Relaxed crystal structures

TaRu4Zn3 (P4/mmm), no spin, relaxed in r2SCAN:
{"group": "P4/mmm", "cell": {"a": 4.314, "c": 5.973}, "sites": [["Ta", "1a", 0, 0, 0], ["Ru", "4i", 0, 0.5, 0.2589], ["Zn", "1b", 0, 0, 0.5], ["Zn", "1c", 0.5, 0.5, 0], ["Zn", "1d", 0.5, 0.5, 0.5]]}

Ta8Ru32Zn24C (I4mm), no spin, relaxed in r2SCAN:
{"group": "I4mm", "cell": {"a": 12.127, "c": 12.237}, "sites": [["C", "2a", 0, 0, 0.1246], ["Ta", "2a", 0, 0, 0.9543], ["Ta", "2a", 0, 0, 0.5103], ["Ta", "4b", 0, 0.5, -0.0002], ["Ta", "8c", 0.2471, 0.2471, 0.0023], ["Zn", "2a", 0, 0, 0.284], ["Zn", "2a", 0, 0, 0.7385], ["Zn", "4b", 0, 0.5, 0.2521], ["Zn", "8c", 0.241, 0.241, 0.2481], ["Zn", "8d", 0.2468, 0, -0.0077], ["Zn", "8d", 0.2431, 0, 0.256], ["Zn", "8d", 0.2541, 0, 0.509], ["Zn", "8d", 0.2609, 0, 0.7458], ["Ru", "8c", 0.118, 0.118, 0.1258], ["Ru", "8c", 0.1273, 0.1273, 0.3866], ["Ru", "8c", 0.1298, 0.1298, 0.6344], ["Ru", "8c", 0.13, 0.13, 0.8558], ["Ru", "16e", 0.3686, 0.1185, 0.1292], ["Ru", "16e", 0.3721, 0.1237, 0.3729]]}
